Relaxed structures: amorphous Ta80Ir20

A learned potential made each cell by melting and quenching, and DFT then relaxed it at 0 K.

A cell of the glass, with its volume free (20 Ir and 80 Ta atoms), relaxed in r2SCAN:
100
Lattice="12.1237 0 0 0 12.1237 0 0 0 12.1237" pbc="T T T"
Ta 6.288 2.229 0.12
Ta 9.934 9.714 0.127
Ta 3.55 2.911 0.436
Ta 8.502 7.038 0.428
Ta 10.614 0.348 0.588
Ta 7.522 11.817 0.588
Ir 1.107 4.188 0.794
Ta 2.995 6.059 0.8
Ta 5.369 7.606 0.939
Ta 0.625 8.178 0.87
Ta 10.683 3.063 1.242
Ta 1.176 1.454 1.423
Ta 11.376 5.911 1.495
Ta 5.095 10.623 1.554
Ta 5.906 4.517 1.715
Ta 7.576 9.312 1.841
Ir 2.704 11.543 2.019
Ta 0.101 10.609 2.118
Ta 8.295 1.924 2.345
Ta 8.945 4.882 2.546
Ta 2.848 8.862 2.539
Ta 5.046 1.54 2.603
Ir 9.382 11.112 2.59
Ta 9.879 7.902 2.941
Ta 3.194 3.867 3.05
Ta 7.113 6.854 3.144
Ta 11.213 0.96 3.329
Ir 0.268 3.458 3.274
Ta 1.653 6.057 3.421
Ta 4.415 6.417 3.359
Ta 6.876 11.55 3.531
Ir 5.439 8.95 3.676
Ta 1.998 1.451 3.923
Ta 0.32 8.332 3.945
Ta 6.276 4.247 4.293
Ir 11.13 5.724 4.344
Ta 4.164 11.446 4.476
Ta 9.921 3.261 4.621
Ta 8.077 9.201 4.704
Ta 1.384 10.944 4.662
Ta 10.799 10.398 4.756
Ir 9.26 0.416 4.986
Ta 6.917 1.636 5.167
Ta 4.18 2.405 5.208
Ta 3.017 8.377 5.15
Ta 8.575 5.947 5.266
Ta 1.108 3.717 5.684
Ta 3.537 5.305 5.837
Ta 5.847 6.906 5.981
Ta 0.853 6.581 6.115
Ta 10.324 7.799 6.169
Ir 7.143 11.384 6.234
Ir 2.117 1.101 6.46
Ta 11.103 1.437 6.543
Ta 5.286 9.65 6.465
Ir 8.584 3.465 6.829
Ta 0.459 9.259 6.826
Ta 5.986 3.54 7.031
Ir 7.999 8.505 7.111
Ta 10.905 4.855 7.236
Ta 2.864 10.743 7.177
Ta 5.063 0.557 7.38
Ta 9.723 10.713 7.374
Ir 0.404 11.664 7.714
Ta 3.252 3.059 7.769
Ta 3.125 7.878 7.78
Ta 7.843 5.931 8.004
Ta 8.291 1.125 8.058
Ta 1.72 5.381 8.265
Ta 0.559 2.767 8.476
Ta 4.837 5.437 8.555
Ir 5.825 8.043 8.629
Ta 7.005 10.482 8.643
Ta 11.661 7.282 8.745
Ta 10.029 3.145 9.2
Ta 10.912 0.41 9.466
Ta 2.403 0.663 9.486
Ir 11.16 9.85 9.488
Ta 7.161 3.448 9.574
Ta 8.902 8.354 9.569
Ta 1.587 9.44 9.6
Ta 4.27 10.289 9.55
Ir 4.699 2.61 9.881
Ir 9.45 5.662 9.947
Ta 6.152 0.478 10.091
Ir 8.793 11.192 10.338
Ta 2.492 4.104 10.392
Ta 4.043 7.3 10.437
Ta 11.857 4.9 10.586
Ir 6.899 6.54 10.565
Ir 1.454 6.998 10.701
Ta 0.295 2.039 11.123
Ta 8.869 1.707 11.151
Ta 6.621 9.329 11.229
Ir 10.884 7.572 11.318
Ta 5.218 4.876 11.364
Ta 0.986 11.34 11.539
Ta 3.876 0.218 11.841
Ta 8.391 4.27 11.999
Ta 3.13 9.35 12.065

A cell of the glass, with its volume free (20 Ir and 80 Ta atoms), relaxed in r2SCAN:
100
Lattice="12.1071 0 0 0 12.1071 0 0 0 12.1071" pbc="T T T"
Ir 7.827 4.302 0.222
Ta 5.314 5.943 0.257
Ta 1.012 9.384 0.304
Ir 1.865 12.093 0.508
Ir 5.189 3.119 0.565
Ta 9.781 6.146 0.752
Ta 7.262 1.609 0.877
Ta 10.468 9.114 0.911
Ta 6.591 11.021 0.894
Ir 2.496 2.548 1.015
Ta 4.486 0.61 1.061
Ta 0.77 4.601 1.066
Ta 2.624 7.128 1.461
Ta 5.458 8.566 1.456
Ta 11.964 1.82 1.628
Ir 7.312 6.724 1.719
Ta 9.485 12.022 1.748
Ta 3.135 10.144 1.844
Ta 9.416 3.07 1.93
Ta 3.647 4.533 2.128
Ir 11.894 6.966 2.069
Ta 0.14 11.256 2.741
Ta 6.638 4.167 2.751
Ta 8.045 9.727 2.889
Ta 2.458 0.612 3.121
Ir 5.041 6.324 3.284
Ta 4.698 2.111 3.371
Ta 11.34 4.524 3.434
Ta 1.069 8.771 3.377
Ta 7.421 0.955 3.451
Ta 9.11 6.44 3.483
Ir 10.446 8.875 3.482
Ta 5.283 10.881 3.552
Ta 1.681 3.229 3.811
Ta 2.041 6.051 3.928
Ta 10.679 1.482 4
Ta 3.719 8.446 4.001
Ta 6.468 8.078 4.441
Ir 9.504 11.275 4.54
Ta 8.864 3.499 4.55
Ta 4.324 4.404 4.98
Ta 2.418 10.722 4.991
Ta 11.663 7.021 5.059
Ta 0.911 0.794 5.543
Ir 6.363 2.879 5.454
Ta 11.637 10.095 5.472
Ta 7.277 5.677 5.592
Ir 5.2 0.315 5.71
Ta 8.989 8.316 5.77
Ir 7.222 10.19 5.886
Ta 3.266 2.08 6.007
Ta 7.842 0.634 6.128
Ta 11.717 3.367 6.109
Ir 10.058 5.443 6.125
Ta 4.682 9.701 6.252
Ta 1.767 8.229 6.361
Ta 1.851 4.949 6.454
Ta 4.265 6.774 6.453
Ta 10.648 0.953 6.816
Ta 8.503 3.256 7.169
Ta 6.535 7.865 7.642
Ta 11.077 8.361 7.639
Ta 9.616 10.732 7.61
Ta 0.746 10.867 7.703
Ta 6.159 4.91 7.905
Ta 5.877 1.95 7.966
Ta 3.564 0.049 8.145
Ta 1.236 1.68 8.291
Ta 8.825 5.941 8.302
Ta 3.557 3.785 8.352
Ta 11.742 5.935 8.398
Ta 6.361 11.019 8.356
Ta 3.693 9.241 8.697
Ta 8.467 0.949 8.819
Ta 2.404 6.452 8.805
Ta 10.697 3.019 8.896
Ta 8.476 8.874 9.134
Ir 1.068 8.609 9.33
Ir 11.112 0.241 9.423
Ir 4.863 6.584 9.563
Ta 1.089 4.16 9.729
Ta 7.897 3.496 9.833
Ir 5.362 3.862 10.215
Ta 11.004 9.709 10.196
Ta 1.557 11.335 10.174
Ir 10.123 7.17 10.415
Ta 6.035 8.967 10.53
Ta 6.145 0.806 10.558
Ta 3.298 1.74 10.595
Ta 7.423 6.396 10.6
Ta 8.556 11.129 10.842
Ta 0.394 1.892 11.101
Ta 10.61 4.407 11.108
Ta 4.147 10.916 11.057
Ta 3.295 8.131 11.218
Ta 0.538 6.765 11.252
Ta 9.62 1.684 11.411
Ta 3.029 4.998 11.353
Ir 8.162 8.715 12.098
Ir 11.325 11.609 12.077

A cell of the glass, with its volume free (20 Ir and 80 Ta atoms), relaxed in r2SCAN:
100
Lattice="12.1244 0 0 0 12.1244 0 0 0 12.1244" pbc="T T T"
Ta 10.084 7.113 0.351
Ta 10.739 2.794 0.546
Ta 9.895 12.024 0.505
Ta 2.612 5.553 0.583
Ir 2.126 10.425 0.814
Ir 1.306 2.66 0.975
Ir 11.748 5.12 0.953
Ta 6.517 8.904 1.091
Ta 8.518 4.704 1.213
Ta 7.269 11.843 1.177
Ir 6.381 2.684 1.628
Ta 3.789 2.914 1.7
Ta 0.664 7.714 1.653
Ta 3.624 8.299 1.802
Ta 9.423 9.252 1.75
Ta 4.636 11.859 1.85
Ta 5.636 5.575 1.886
Ta 11.87 10.689 2.032
Ta 8.894 1.965 2.389
Ta 2.06 0.388 2.727
Ta 11.586 1.306 2.738
Ta 8.057 7.034 2.797
Ta 0.86 4.253 3.014
Ta 10.786 6.233 3.169
Ta 3.447 5.676 3.431
Ir 1.631 9.481 3.381
Ta 9.337 11.296 3.405
Ir 5.594 8.228 3.503
Ir 7.712 4.312 3.708
Ta 6.422 10.571 3.707
Ta 6.764 1.194 3.826
Ir 10.516 3.641 3.779
Ta 11.055 8.878 4.102
Ir 4.201 1.021 4.19
Ta 5.305 3.7 4.217
Ta 1.198 6.897 4.417
Ta 3.69 10.37 4.561
Ta 2.524 3.115 4.806
Ta 12.024 11.574 4.784
Ir 9.698 1.104 4.919
Ta 8.354 8.769 5.027
Ta 6.147 6.421 5.131
Ta 9.07 5.953 5.256
Ir 3.631 7.802 5.382
Ta 0.031 2.073 5.793
Ir 7.877 11.435 5.799
Ta 1.034 9.315 5.943
Ta 12.112 4.816 5.997
Ta 9.478 3.294 6.134
Ta 2.364 0.503 6.165
Ir 7.283 2.004 6.209
Ta 3.812 5.065 6.389
Ta 5.286 11.852 6.437
Ta 4.609 2.444 6.648
Ta 11.13 7.402 6.595
Ta 5.742 9.119 6.552
Ta 10.342 10 6.83
Ta 6.857 4.572 6.996
Ta 2.081 7.088 7.281
Ta 7.884 7.476 7.455
Ta 3.1 10.173 7.46
Ta 9.782 0.688 7.628
Ir 0.428 11.337 7.56
Ta 2.052 3.404 7.885
Ta 9.647 5.393 7.909
Ta 7.92 10.347 8.128
Ta 5.197 6.669 8.157
Ta 11.291 3.192 8.318
Ta 6.552 1.173 8.549
Ta 0.169 5.774 8.737
Ta 3.61 1.025 8.844
Ta 0.488 8.772 8.838
Ta 8.426 3.034 8.905
Ta 5.076 3.711 9.028
Ta 0.73 1.135 9.167
Ta 5.232 10.98 9.171
Ir 3.848 8.599 9.343
Ta 9.863 7.871 9.55
Ta 7.381 5.633 9.699
Ta 10.672 11.042 9.67
Ta 2.868 5.791 9.769
Ta 6.702 8.606 9.884
Ta 1.895 10.859 10.065
Ir 10.408 1.603 10.341
Ta 7.956 11.927 10.476
Ta 10.071 4.78 10.635
Ir 3.181 3.139 10.805
Ta 0.706 3.77 10.754
Ir 0.23 6.689 11.096
Ir 8.814 9.607 11.283
Ta 5.494 1.303 11.401
Ta 2.263 8.23 11.378
Ta 4.889 7.145 11.533
Ta 5.482 4.392 11.62
Ta 11.714 9.461 11.597
Ta 8.121 2.393 11.683
Ta 4.576 10.126 11.704
Ta 2.966 0.707 11.817
Ir 7.582 6.828 11.948
Ta 0.329 0.35 11.979

A cell of the glass, with its volume free (20 Ir and 80 Ta atoms), relaxed in r2SCAN:
100
Lattice="12.1042 0 0 0 12.1042 0 0 0 12.1042" pbc="T T T"
Ta 5.741 8.407 0.031
Ir 8.496 9.371 0.095
Ta 11.173 10.405 0.103
Ta 6.634 11.275 0.101
Ta 10.531 6.911 0.26
Ta 1.681 2.441 0.496
Ta 1.357 6.378 0.559
Ir 4.552 2.99 0.851
Ta 2.965 8.874 0.929
Ta 11.184 1.05 0.993
Ta 1.572 11.72 1.236
Ta 11.401 4.243 1.364
Ta 7.447 7.024 1.434
Ta 4.313 6.238 1.477
Ir 6.8 4.227 1.694
Ir 0.429 8.796 1.721
Ir 4.566 10.828 1.737
Ta 8.992 11.727 1.729
Ta 8.992 2.669 1.86
Ta 9.872 8.754 2.279
Ta 6.404 1.178 2.447
Ta 2.305 4.448 2.454
Ta 9.083 5.524 2.7
Ta 7.184 9.971 2.69
Ta 3.414 1.085 3.004
Ta 11.653 6.449 3.042
Ta 0.483 2.329 3.095
Ta 11.643 11.102 3.08
Ta 4.951 8.346 3.206
Ta 2.212 7.366 3.334
Ta 4.868 3.671 3.355
Ta 2.399 10.238 3.541
Ta 10.093 1.284 3.943
Ta 6.46 5.931 3.981
Ta 7.602 3.095 4.348
Ir 9.434 10.322 4.294
Ta 5.204 10.998 4.31
Ta 10.449 4.032 4.379
Ir 0.93 4.897 4.648
Ta 11.726 8.488 4.626
Ir 1.048 0.462 4.723
Ir 3.816 5.945 4.761
Ta 8.885 7.494 4.77
Ta 2.784 2.863 5.037
Ta 7.842 0.11 5.117
Ta 5.285 1.55 5.074
Ta 3.536 8.971 5.681
Ta 7.043 9.448 5.965
Ta 3.176 11.885 6.018
Ta 0.13 2.577 6.179
Ta 5.25 4.296 6.214
Ta 8.149 5.051 6.225
Ir 1.445 7.203 6.181
Ta 0.811 10.177 6.16
Ta 10.823 0.038 6.289
Ta 10.901 5.88 6.383
Ir 6.165 7.099 6.374
Ta 9.428 2.501 6.67
Ta 9.749 9.623 6.848
Ta 2.203 4.634 6.913
Ta 5.766 11.71 7.064
Ir 6.846 2.159 7.164
Ta 3.799 6.918 7.514
Ir 1.142 0.494 7.629
Ta 4.085 2.124 7.647
Ta 8.488 7.304 7.83
Ta 11.753 8.08 7.902
Ta 8.669 11.926 8.051
Ir 11.88 4.213 8.192
Ta 4.833 9.495 8.38
Ta 2.172 9.161 8.456
Ta 6.74 4.751 8.696
Ta 10.961 1.72 8.834
Ta 9.383 4.575 8.895
Ta 11.749 10.865 8.932
Ta 4.061 4.793 9.005
Ta 1.473 6.094 9.246
Ta 3.195 12.022 9.158
Ta 1.895 2.795 9.31
Ir 5.878 7.183 9.319
Ta 7.31 9.723 9.375
Ta 7.996 2.249 9.491
Ta 6.109 0.157 9.695
Ir 10.824 6.472 9.824
Ta 9.874 9.094 9.91
Ta 4.784 2.548 10.315
Ta 3.503 7.378 10.628
Ta 8.069 7.051 10.686
Ta 0.508 8.386 10.741
Ta 0.576 0.698 10.801
Ta 11.904 4.067 10.85
Ir 4.519 10.269 10.832
Ta 9.264 11.965 10.789
Ir 1.92 10.487 10.985
Ir 9.937 2.44 11.257
Ta 2.977 4.581 11.439
Ta 5.842 5.305 11.416
Ta 8.711 4.658 11.916
Ir 7.074 1.798 11.995
Ta 3.928 0.592 12.069
